Relaxed surfaces of SiPtS (P213)

Miller indices refer to the conventional cell with roughly a = 5.8 Å. A slab's termination, or an adsorbate's site, needn't be the most stable one. Unless it was free, the lattice is the bulk crystal's, which may come from another functional.

A (100) slab (8 Pt, 8 S and 8 Si atoms), relaxed in PBEsol:
24
Lattice="5.7683 0 0 0 5.7683 0 0 0 24.1821" pbc="T T F"
S 2.036 0.909 7.112
Pt 5.56 0.294 7.565
Si 0.614 4.011 7.838
Pt 2.704 3.042 7.925
Si 3.435 5.311 8.213
S 4.956 2.39 8.314
Si 2.253 1.999 10.044
S 0.748 4.788 10.099
Pt 2.961 5.591 10.588
Pt 0.043 2.587 10.73
Si 5.145 0.381 11.213
S 3.553 3.305 11.271
S 2.215 0.421 12.911
Si 0.623 3.265 12.969
Pt 5.725 5.472 13.452
Pt 2.807 2.707 13.595
S 5.021 1.903 14.083
Si 3.515 4.883 14.138
S 0.813 5.275 15.868
Si 2.333 2.427 15.969
Pt 3.065 0.158 16.257
Si 5.154 1.127 16.344
Pt 0.209 3.178 16.618
S 3.732 3.793 17.07

A (110) slab (12 Pt, 12 S and 12 Si atoms), relaxed in PBEsol:
36
Lattice="5.7683 0 0 0 8.1576 0 0 0 26.6438" pbc="T T F"
S 2.217 8.145 7.058
S 5.335 5.331 7.937
Pt 2.946 1.92 8.397
Pt 3.041 6.079 8.376
Si 0.896 6.989 8.398
Si 5.082 2.076 9.116
Si 2.442 4.014 9.317
Pt 0.164 4.027 10.144
Pt 5.742 0.031 10.221
Si 3.547 7.263 10.306
S 2.201 0.898 10.366
S 3.614 4.061 11.207
S 0.696 6.107 11.347
S 5.129 1.138 12.299
Si 0.661 2.952 12.253
Pt 2.956 6.167 12.314
Pt 2.871 2.033 12.399
Si 5.169 6.122 13.171
Si 2.285 8.154 13.473
Pt 5.755 4.085 14.245
S 2.245 4.98 14.345
Pt 0.072 8.108 14.33
Si 3.545 3.166 14.391
S 3.58 0.011 15.297
S 0.73 2.057 15.436
S 5.085 5.22 16.278
Si 0.662 7.013 16.338
Pt 2.858 6.088 16.423
Pt 3.048 2.092 16.5
Si 5.326 2.104 17.326
Si 2.198 4.042 17.528
Pt 0.062 4.199 18.247
Si 3.781 7.287 18.246
Pt 0.157 0.04 18.268
S 2.451 0.787 18.707
S 5.101 6.131 19.586

A (211) slab (20 Pt, 20 S and 20 Si atoms), relaxed in PBEsol with the first 18 atoms held:
60
Lattice="8.1576 0 0 0 9.991 0 0 0 25.8976" pbc="T T F"
Si 5.227 2.029 11.124
S 7.232 4.617 11.253
Pt 4.079 0.023 11.723
Pt 0.056 0.023 11.82
Si 0.891 5.359 12.302
S 2.965 7.948 12.43
S 4.079 4.617 12.857
Pt 6.118 3.262 12.965
Pt 1.983 3.353 12.997
Si 6.118 7.235 12.965
S 6.118 9.46 12.965
Si 0 2.029 13.114
Si 1.148 8.69 13.479
S 3.153 1.287 13.608
Pt 0 6.684 14.078
Pt 4.135 6.684 14.175
Si 4.97 2.029 14.657
S 7.044 4.617 14.785
S 5.907 5.146 6.654
S 2.604 4.113 7.546
Pt 7.458 6.533 7.797
S 4.167 1.174 8.024
Si 1.393 2.316 8.033
Pt 2.025 0.056 8.343
Si 6.093 4.083 8.391
Pt 6.101 9.85 8.439
Si 8.124 8.657 8.465
Si 1.036 5.38 8.762
S 3.074 7.968 8.804
Pt 4.129 3.308 9.404
Pt 8.07 3.375 9.435
Si 4.868 8.607 9.916
S 7.027 1.256 10.079
S 2.03 2.758 10.613
Pt 2.056 6.571 10.583
Pt 6.088 6.685 10.623
S 0.029 7.955 10.578
Si 2.057 0.543 10.662
Si 4.093 5.348 10.687
S 0.067 1.276 15.173
Si 2.081 3.928 15.293
S 2.061 6.134 15.314
Pt 2.095 9.868 15.341
Pt 6.107 0.019 15.356
Si 4.114 8.625 15.644
Si 5.201 5.318 15.82
S 7.296 7.992 15.984
Pt 4.086 3.328 16.481
Pt 0.068 3.427 16.501
Si 1.038 8.552 17.022
S 3.062 1.06 17.435
Si 6.772 0.873 17.454
Pt 6.053 6.552 17.534
Si 8.067 5.478 17.681
Pt 1.955 6.523 17.71
S 4.062 7.79 17.718
S 6.088 2.86 17.824
Si 1.767 2.792 17.894
Pt 0.724 0.547 18.244
S 3.029 4.424 18.538

A (221) slab (24 Pt, 24 S and 24 Si atoms), relaxed in PBEsol with the first 26 atoms held:
72
Lattice="8.1576 0 0 4.0788 12.2364 0 0 0 25.3366" pbc="T T F"
Si 9.306 3.993 10.536
Si 6.118 2.508 10.956
S 11.31 11.619 11.069
Pt 2.039 6.062 11.326
Pt 6.062 6.156 11.3
Si 0.891 0.594 11.497
S 6.118 9.763 11.593
S 2.965 8.22 12.03
Pt 8.158 2.701 12.182
Si 4.079 5.141 12.16
Pt 4.135 2.757 12.261
S 4.079 0.309 12.378
Si 9.306 9.431 12.458
Si 6.118 7.946 12.878
S 7.232 4.821 12.991
Pt 10.197 11.501 13.249
Pt 6.062 11.594 13.223
Si 9.049 6.032 13.42
S 2.039 2.965 13.516
S 7.044 1.422 13.953
Pt 8.158 8.139 14.105
Si 4.079 10.58 14.082
Pt 4.135 8.195 14.184
S 4.079 5.747 14.301
Si 5.227 2.633 14.381
Si 2.039 1.148 14.801
S 5.732 10.058 6.819
S 2.705 1.423 7.151
Si 2.196 3.702 7.369
Pt 10.022 7.607 7.718
S 10.732 11.213 7.76
Pt 6.667 8.256 7.968
Pt 4.259 4.391 8.13
Si 4.396 2.136 8.33
S 8.002 1.736 8.415
Pt 8.282 4.122 8.449
Si 8.102 6.538 8.465
Si 4.801 10.872 8.516
S 3.342 6.384 8.963
Si 10.188 9.486 9.059
Pt 1.823 0.591 9.357
Pt 5.955 0.745 9.377
S 6.163 4.386 9.574
Si 5.156 7.554 9.563
S 2.908 2.599 10.216
Si 8.02 11.885 10.161
Pt 4.067 9.522 10.301
Pt 8.185 9.527 10.325
S 8.199 7.094 10.582
S 7.218 10.283 14.925
Pt 6.146 4.697 15.116
Pt 1.989 4.809 15.193
Si 9.014 11.521 15.325
S 10.231 8.326 15.422
S 6.99 6.888 15.81
Pt 4.085 1.372 16.088
Pt 8.157 1.486 16.101
Si 8.156 3.88 16.087
S 4.018 11.231 16.282
Si 5.187 8.076 16.397
Si 10.321 6.596 16.827
Pt 10.085 10.219 16.876
S 3.008 3.442 17.121
Pt 6.123 10.135 17.061
Si 1.843 1.631 17.37
S 6.034 1.975 17.435
Si 5.721 4.311 17.38
Pt 4.318 6.359 17.724
Si 8.174 9.18 17.685
Pt 8.225 6.866 17.803
S 3 0.024 18.067
S 7.855 4.502 18.214

A (221) slab (24 Pt, 24 S and 24 Si atoms), relaxed in PBEsol with the first 26 atoms held:
72
Lattice="8.1576 0 0 4.0788 12.2364 0 0 0 25.3366" pbc="T T F"
Si 9.306 3.993 10.536
Si 6.118 2.508 10.956
S 11.31 11.619 11.069
Pt 2.039 6.062 11.326
Pt 6.062 6.156 11.3
Si 0.891 0.594 11.497
S 6.118 9.763 11.593
S 2.965 8.22 12.03
Pt 8.158 2.701 12.182
Si 4.079 5.141 12.16
Pt 4.135 2.757 12.261
S 4.079 0.309 12.378
Si 9.306 9.431 12.458
Si 6.118 7.946 12.878
S 7.232 4.821 12.991
Pt 10.197 11.501 13.249
Pt 6.062 11.594 13.223
Si 9.049 6.032 13.42
S 2.039 2.965 13.516
S 7.044 1.422 13.953
Pt 8.158 8.139 14.105
Si 4.079 10.58 14.082
Pt 4.135 8.195 14.184
S 4.079 5.747 14.301
Si 5.227 2.633 14.381
Si 2.039 1.148 14.801
S 5.769 10.091 6.826
S 2.713 1.419 7.14
Si 2.233 3.639 7.508
Pt 10.033 7.598 7.699
S 10.735 11.204 7.758
Pt 6.671 8.259 7.963
Si 4.481 2.112 8.245
Pt 4.298 4.372 8.152
S 8.006 1.729 8.41
Pt 8.274 4.119 8.444
Si 8.111 6.556 8.439
Si 4.806 10.864 8.522
S 3.373 6.376 8.949
Si 10.186 9.47 9.051
Pt 1.828 0.594 9.357
Pt 5.965 0.734 9.37
S 6.181 4.388 9.592
Si 5.161 7.562 9.555
S 2.903 2.623 10.199
Si 8.024 11.882 10.162
Pt 4.063 9.514 10.3
Pt 8.187 9.525 10.323
S 8.2 7.091 10.57
S 7.213 10.281 14.923
Pt 6.147 4.695 15.12
Pt 1.991 4.815 15.19
Si 9.012 11.516 15.321
S 10.229 8.337 15.422
S 6.983 6.888 15.813
Pt 4.087 1.37 16.088
Pt 8.158 1.485 16.098
Si 8.162 3.879 16.082
S 4.018 11.227 16.284
Si 5.176 8.069 16.395
Si 10.331 6.608 16.837
Pt 10.078 10.215 16.882
S 3.014 3.436 17.108
Pt 6.116 10.134 17.067
Si 1.842 1.637 17.37
S 6.04 1.975 17.438
Si 5.752 4.307 17.398
Pt 4.324 6.335 17.703
Si 8.166 9.173 17.695
Pt 8.231 6.861 17.799
S 2.994 0.021 18.064
S 7.888 4.481 18.208

A (201) slab (16 Pt, 16 S and 16 Si atoms), relaxed in PBEsol with the first 20 atoms held:
48
Lattice="5.7683 0 0 0 12.8983 0 0 0 25.699" pbc="T T F"
Si 3.514 1.734 10.85
Si 2.254 11.327 11.013
Si 5.138 9.311 11.413
Si 0.63 6.005 11.576
Pt 2.845 5.177 11.911
Pt 0.04 11.555 11.876
S 5.113 4.281 12.151
S 0.655 0.997 12.269
S 3.539 11.901 12.737
S 2.229 8.618 12.855
Pt 2.924 1.343 13.13
Pt 5.729 7.721 13.095
Si 3.514 6.894 13.43
Si 2.254 3.588 13.592
Si 5.138 1.572 13.993
Si 0.63 11.164 14.156
Pt 0.04 3.816 14.455
Pt 2.845 10.336 14.491
S 5.113 9.44 14.731
S 0.655 6.156 14.849
S 0.818 2.364 7.349
Pt 3.017 3.338 7.802
Si 5.167 3.775 8.59
Si 2.242 5.142 8.899
Si 0.765 0.924 9.142
Pt 0.133 6.055 9.261
S 5.169 12.094 9.342
Pt 2.934 0.041 9.434
S 0.678 8.458 9.712
S 3.625 6.614 9.852
S 2.122 3.448 10.485
Pt 5.685 2.559 10.603
Pt 2.878 9.052 10.633
S 3.592 4.329 15.24
S 2.218 0.675 15.684
Pt 5.703 12.862 15.692
Pt 2.945 6.648 15.75
Si 3.622 11.823 16.02
Si 2.254 8.922 16.302
Si 5.164 6.906 16.582
Si 0.621 3.205 16.747
Pt 5.749 9.119 16.942
Pt 2.81 2.44 17.08
S 5.027 1.575 17.388
S 3.549 10.262 17.704
Si 3.598 4.432 17.86
Pt 0.036 5.154 17.981
S 2.238 6.081 18.167

A (302) slab (28 Pt, 28 S and 28 Si atoms), relaxed in PBEsol with the first 36 atoms held:
84
Lattice="5.7683 0 0 0 20.798 0 0 0 27.3016" pbc="T T F"
Si 0.63 4.873 11.843
S 2.229 15.307 11.836
Si 2.254 10.224 11.944
S 0.655 20.616 11.91
Pt 5.729 14.388 11.963
Pt 2.845 4.011 12.073
Si 5.138 8.174 12.091
S 3.539 18.58 12.126
S 5.113 3.092 12.199
Si 3.514 13.525 12.192
Pt 2.924 0.055 12.807
Pt 0.04 10.344 12.829
S 2.229 7.307 13.436
Si 0.63 17.672 13.443
Si 2.254 2.225 13.544
S 0.655 12.617 13.509
Pt 5.729 6.388 13.563
Si 5.138 0.175 13.691
S 3.539 10.581 13.726
Pt 2.845 16.809 13.672
Si 3.514 5.526 13.792
S 5.113 15.89 13.799
Pt 0.04 2.345 14.428
Pt 2.924 12.854 14.406
Si 0.63 9.673 15.043
S 2.229 20.106 15.036
S 0.655 4.618 15.109
Si 2.254 15.024 15.144
Pt 5.729 19.187 15.163
S 3.539 2.581 15.326
Pt 2.845 8.81 15.272
Si 5.138 12.973 15.291
S 5.113 7.891 15.399
Si 3.514 18.324 15.392
Pt 2.924 4.854 16.006
Pt 0.04 15.144 16.028
S 0.846 1.808 7.187
Pt 3.045 2.732 7.731
Si 5.189 3.043 8.592
S 5.206 19.197 8.746
Si 0.806 0.148 8.787
S 0.718 14.882 8.841
Pt 2.976 20.024 8.965
Si 2.252 4.351 9.073
Pt 0.146 5.22 9.549
Pt 2.891 15.952 9.702
S 3.631 5.693 10.217
Si 2.307 18.136 10.245
S 0.676 7.551 10.298
S 5.159 11.223 10.333
Si 0.758 12.989 10.318
Si 5.185 16.07 10.344
Pt 5.707 1.584 10.431
S 2.139 2.487 10.423
Pt 2.924 12.024 10.543
Si 3.539 0.755 10.584
Pt 0.098 18.305 11.126
Pt 2.882 8.011 11.282
Si 0.637 1.636 16.621
Pt 2.821 0.808 16.762
Si 2.253 7.093 16.847
Pt 5.696 11.167 16.783
S 0.677 17.476 16.756
S 2.212 11.859 16.886
S 3.598 15.574 16.885
S 5.079 20.722 16.893
Si 5.138 5.021 16.962
Si 3.62 10.076 16.988
Pt 5.737 7.207 17.524
Pt 2.953 17.835 17.672
Si 0.617 14.268 18.213
Pt 0.03 3.139 18.269
Si 3.624 2.201 18.448
S 3.56 8.244 18.413
S 2.256 3.957 18.455
Pt 2.801 13.461 18.47
Si 5.169 18.019 18.541
Si 2.245 20.033 18.459
S 5.024 12.57 18.661
Pt 5.733 20.194 19.092
Si 3.6 15.365 19.445
Pt 0.041 16.067 19.677
S 3.555 0.407 19.954
S 2.245 16.967 19.977

A (311) slab (24 Pt, 24 S and 24 Si atoms), relaxed in PBEsol with the first 30 atoms held:
72
Lattice="8.1576 0 0 4.0788 13.5279 0 0 0 24.4955" pbc="T T F"
Pt 2.039 5.467 10.299
Pt 6.062 5.551 10.347
Pt 4.135 12.315 10.347
S 8.158 6.82 10.429
S 7.232 3.41 10.588
S 7.044 10.174 10.588
Si 10.197 9.379 10.991
S 10.197 11.57 11.378
Si 9.049 3.958 11.751
Si 5.227 10.722 11.751
Si 8.158 0.537 11.97
Pt 6.118 1.777 12.038
Pt 4.079 8.642 11.991
Pt 1.983 1.862 12.086
Pt 8.214 8.626 12.086
S 4.079 3.131 12.168
S 2.965 6.485 12.328
S 7.232 13.249 12.328
Si 6.118 5.689 12.73
S 6.118 7.881 13.117
Si 4.97 0.269 13.49
Si 9.306 7.033 13.49
Pt 8.158 4.953 13.73
Si 8.158 10.376 13.709
Pt 4.135 4.936 13.825
Pt 6.118 11.616 13.778
Pt 10.141 11.7 13.825
S 4.079 12.969 13.907
S 7.044 2.795 14.067
S 3.153 9.559 14.067
S 3.178 4.1 7
S 6.643 11.476 7.447
S 6.401 5.684 7.849
Si 6.344 3.565 8.14
Si 1.634 4.1 8.395
Pt 8.28 2.37 8.486
Pt 4.227 2.636 8.643
Si 7.845 8.068 8.58
Pt 9.945 9.192 8.628
S 3.821 10.509 8.587
Si 8.467 11.003 8.55
S 7.073 0.3 8.719
Pt 5.872 9.288 8.651
S 3.013 7.159 8.768
S 2.137 1.519 9.35
Si 6.186 12.825 9.328
Si 5.341 0.915 9.926
Si 4.838 7.648 9.929
Si 4.091 4.298 10.304
Pt 8.216 12.389 10.359
Si 2.203 1.928 14.507
S 2.106 4.117 14.808
Si 5.208 3.32 15.208
Si 5.037 10.035 15.159
Pt 4.247 1.197 15.535
Pt 8.362 1.235 15.528
Pt 10.199 7.931 15.482
Pt 6.081 8.023 15.536
Si 4.119 6.654 15.573
S 8.15 9.345 15.709
Pt 8.143 11.945 15.753
S 7.295 5.983 15.859
Si 5.694 12.897 16.181
Si 10.398 12.142 16.261
S 6.339 0.71 16.81
Si 9.219 6.373 16.921
Si 8.23 3.122 16.996
Pt 4.239 11.213 16.965
Pt 2.045 4.344 17.113
Pt 6.186 4.251 17.068
S 4.175 5.476 17.467
S 7.323 13.385 17.48

A (301) slab (24 Pt, 24 S and 24 Si atoms), relaxed in PBEsol with the first 32 atoms held:
72
Lattice="5.7683 0 0 0 18.241 0 0 0 27.3034" pbc="T T F"
S 3.539 13.183 11.503
Pt 2.845 6.409 11.637
Pt 2.924 15.555 11.561
Si 2.254 17.843 11.702
S 5.113 5.556 12.001
S 2.229 9.949 12.084
Pt 5.729 9.095 12.449
Si 5.138 15.903 12.383
Pt 0.04 18.191 12.524
S 0.655 2.322 12.582
Si 3.514 8.324 12.897
Si 0.63 12.654 13.012
S 3.539 0.414 13.327
Pt 2.924 2.786 13.386
Si 2.254 5.074 13.526
Pt 2.845 11.882 13.461
S 5.113 11.028 13.825
S 2.229 15.421 13.908
Si 5.138 3.135 14.208
Pt 0.04 5.422 14.348
Pt 5.729 14.568 14.273
S 0.655 7.794 14.406
Si 3.514 13.796 14.721
Si 0.63 18.126 14.836
S 3.539 5.886 15.151
Pt 2.924 8.258 15.21
Si 2.254 10.546 15.35
Pt 2.845 17.354 15.285
S 5.113 16.501 15.649
S 2.229 2.652 15.733
Si 5.138 8.607 16.032
Pt 5.729 1.799 16.097
S 0.83 2.857 7.496
Pt 3.042 3.829 7.818
Si 5.187 4.435 8.505
Si 2.259 5.79 8.577
Pt 0.173 6.768 8.849
S 0.818 9.125 8.859
S 3.685 7.377 9.349
Si 0.778 1.777 9.501
Pt 3.051 9.692 9.52
Pt 2.953 0.977 9.903
S 5.181 0.112 9.956
Si 5.21 10.202 10.331
Si 2.253 11.687 10.356
S 2.144 4.5 10.462
Pt 5.709 3.622 10.698
Pt 0.108 12.534 10.744
S 0.678 14.924 10.777
Si 3.538 2.87 11.045
Si 0.626 7.203 11.206
Pt 0.073 10.914 16.204
S 0.684 13.339 16.287
Si 3.615 0.861 16.526
Si 0.575 5.207 16.729
S 3.619 11.565 16.871
Pt 2.8 4.456 17.055
Pt 2.956 13.924 17.06
Si 2.255 16.247 17.289
S 5.046 3.603 17.552
S 2.156 8.032 17.687
Si 3.562 6.374 17.928
Pt 5.676 7.244 17.864
Si 5.168 14.302 17.883
Pt 5.749 16.545 17.89
S 3.542 17.813 18.449
Si 0.621 10.622 18.546
Pt 2.793 9.866 18.983
S 5.012 9.063 19.339
Si 3.587 11.955 19.394
Pt 0.023 12.709 19.479
S 2.232 13.633 19.528

A (111) slab (16 Pt, 16 S and 16 Si atoms), relaxed in PBEsol with the first 20 atoms held:
48
Lattice="8.1576 0 0 4.0788 7.0647 0 0 0 26.8282" pbc="T T F"
Si 6.118 0.149 11.182
Si 1.148 1.692 11.182
Si 4.97 5.224 11.182
S 8.158 4.71 11.953
Pt 0 0 12.415
Pt 4.135 0.032 12.506
Pt 2.039 3.468 12.506
Pt 6.062 3.565 12.506
Si 4.079 2.355 13.057
S 7.232 1.82 13.771
S 11.123 5.353 13.771
S 6.118 6.957 13.771
Si 9.049 2.869 14.512
Si 6.118 4.858 14.512
Si 9.306 6.402 14.512
S 4.079 2.355 15.283
Pt 8.158 4.71 15.745
Pt 6.118 1.113 15.837
Pt 1.983 1.21 15.837
Pt 4.135 4.742 15.837
S 6.986 2.73 6.976
S 10.458 4.685 6.976
S 7.029 6.714 6.976
Si 4.492 0.292 8.183
Si 2.086 3.029 8.183
Si 5.659 3.744 8.183
S 0 0 8.478
Pt 8.232 2.383 9.149
Pt 6.105 5.809 9.149
Pt 10.136 5.938 9.149
Pt 4.079 2.355 9.213
Si 8.158 4.71 9.69
S 2.931 0.614 10.485
S 6.161 2.232 10.485
S 3.145 4.22 10.485
Si 0 0 16.49
S 7.009 2.981 17.099
S 10.229 4.58 17.099
S 7.235 6.569 17.099
Si 4.954 0.542 17.857
Si 2.071 2.504 17.857
Si 5.212 4.019 17.857
S 0 0 18.745
Pt 4.079 2.355 18.999
Pt 8.278 2.427 19.024
Pt 6.12 5.747 19.024
Pt 10.075 5.956 19.024
Si 8.158 4.71 19.501

A (320) slab (28 Pt, 28 S and 28 Si atoms), relaxed in PBEsol:
84
Lattice="5.7683 0 0 0 20.798 0 0 0 26.5821" pbc="T T F"
S 0.677 4.692 7.011
S 5.164 0.964 7.088
Pt 2.953 1.712 7.588
Si 0.751 2.55 7.793
Pt 2.859 5.157 8.125
Si 2.128 20.41 8.166
S 5.097 8.57 8.433
S 0.713 13.902 8.675
Si 5.114 5.147 8.819
Pt 2.909 9.282 8.983
Pt 0.04 20.159 9.085
Si 2.255 7.031 9.351
Si 0.723 9.904 9.397
Si 3.552 2.316 9.751
Pt 2.811 13.768 9.768
S 3.534 19.83 9.813
Pt 5.734 3.12 9.912
S 2.2 3.99 10.08
S 5.045 16.783 10.248
Pt 0.056 6.949 10.27
Si 5.153 13.58 10.338
Pt 2.841 17.672 10.646
S 0.679 0.953 10.653
Si 0.581 18.486 10.732
Si 3.545 10.388 10.943
Pt 5.716 11.288 11.099
S 3.532 6.888 11.237
Si 2.169 15.484 11.197
S 2.233 12.133 11.314
Pt 2.933 0.824 11.506
S 0.694 8.873 11.772
Pt 5.751 15.204 12.04
S 5.106 3.854 12.114
Si 0.631 5.64 12.21
Pt 2.852 4.731 12.253
Si 5.13 0.611 12.398
Pt 2.941 8.842 12.676
Si 3.522 18.307 12.845
S 3.487 15.037 12.932
Si 2.247 2.558 13.021
Pt 5.721 19.195 12.971
S 2.22 20.052 13.237
S 5.105 11.945 13.345
Si 5.132 8.641 13.561
Pt 2.836 12.802 13.611
S 0.603 16.96 13.65
Si 0.637 13.69 13.737
Pt 0.056 2.357 13.906
Si 2.245 10.588 14.184
Pt 5.736 6.468 14.329
Si 3.515 5.559 14.372
S 2.222 7.345 14.468
Pt 2.866 16.793 14.542
S 3.578 2.326 14.81
Pt 0.048 10.375 15.076
S 0.648 4.31 15.346
S 5.117 19.864 15.268
Si 5.053 16.513 15.386
Pt 2.832 20.709 15.483
Si 0.661 0.811 15.639
S 3.563 10.246 15.929
Si 3.465 13.511 15.85
Pt 5.725 14.325 15.936
Si 2.269 18.417 16.244
Pt 2.94 4.25 16.312
S 2.161 15.214 16.334
S 5.084 7.208 16.502
Pt 2.85 8.079 16.67
Si 0.668 8.883 16.831
S 0.65 12.167 16.769
Pt 5.695 18.229 16.814
Si 3.607 1.295 17.185
Si 5.139 4.168 17.231
Pt 2.924 11.838 17.497
Pt 0.025 1.917 17.599
Si 2.23 6.052 17.763
S 3.597 18.095 17.907
S 2.213 2.629 18.149
Si 5.012 11.587 18.416
Pt 5.744 6.042 18.457
Si 3.635 8.648 18.789
Pt 0.069 9.487 18.994
S 2.28 10.235 19.494
S 3.561 6.507 19.571

A (310) slab (24 Pt, 24 S and 24 Si atoms), relaxed in PBEsol:
72
Lattice="5.7683 0 0 0 18.241 0 0 0 27.7332" pbc="T T F"
S 0.605 17.888 6.994
Pt 2.803 17.378 7.877
S 2.166 15.197 7.953
Si 5.127 16.95 8.453
Pt 0.046 14.69 8.775
S 0.716 12.334 8.872
Si 3.659 13.999 8.941
S 5.053 1.958 9.178
Si 2.166 0.231 9.729
Pt 2.908 12.019 9.834
Pt 2.882 2.498 9.884
Si 0.697 2.96 10.421
Si 5.19 11.456 10.431
Pt 5.751 18.157 10.53
Pt 0.079 9.187 10.618
S 0.735 6.852 10.761
Si 3.75 8.459 10.849
S 2.233 9.992 10.833
S 5.056 14.649 11.234
S 3.495 17.756 11.354
Pt 2.902 6.524 11.748
Si 2.159 13.188 11.744
Pt 2.841 15.436 11.651
Si 0.629 16.292 11.848
Si 3.539 2.933 12.08
Si 5.185 6.057 12.352
Pt 5.727 3.723 12.484
Pt 5.744 12.688 12.478
S 0.649 1.347 12.556
S 2.223 4.503 12.893
S 5.065 9.169 13.209
Pt 2.895 0.999 13.322
S 3.48 12.31 13.295
Pt 2.827 9.981 13.542
Si 2.168 7.725 13.671
Si 0.63 10.821 13.778
Si 3.514 15.629 13.955
Si 5.052 0.484 14.062
Pt 5.711 16.468 14.191
Pt 0.011 7.21 14.411
S 0.595 14.139 14.438
S 2.181 17.281 14.524
S 5.108 3.705 14.84
Pt 2.843 4.485 15.249
S 3.533 6.861 15.177
Pt 2.86 13.761 15.256
Si 2.301 2.152 15.381
Si 0.654 5.275 15.653
Si 3.513 10.158 15.885
Pt 0.018 1.685 15.985
Si 5.043 13.262 15.989
Pt 5.725 11.014 16.082
S 0.61 8.693 16.379
S 2.172 11.8 16.5
S 5.117 16.458 16.901
Si 0.866 17.991 16.884
S 3.62 1.357 16.973
Pt 2.963 17.263 17.116
Pt 2.866 8.292 17.204
Si 3.581 5.249 17.312
Si 2.306 14.993 17.303
Pt 5.766 5.711 17.85
Pt 0.024 14.43 17.9
Si 5.05 7.977 18.004
S 2.168 6.251 18.555
Si 0.775 12.451 18.792
S 3.6 14.115 18.861
Pt 2.93 11.76 18.959
Si 2.243 9.5 19.28
S 5.05 11.253 19.78
Pt 5.687 9.072 19.856
S 3.489 8.562 20.739
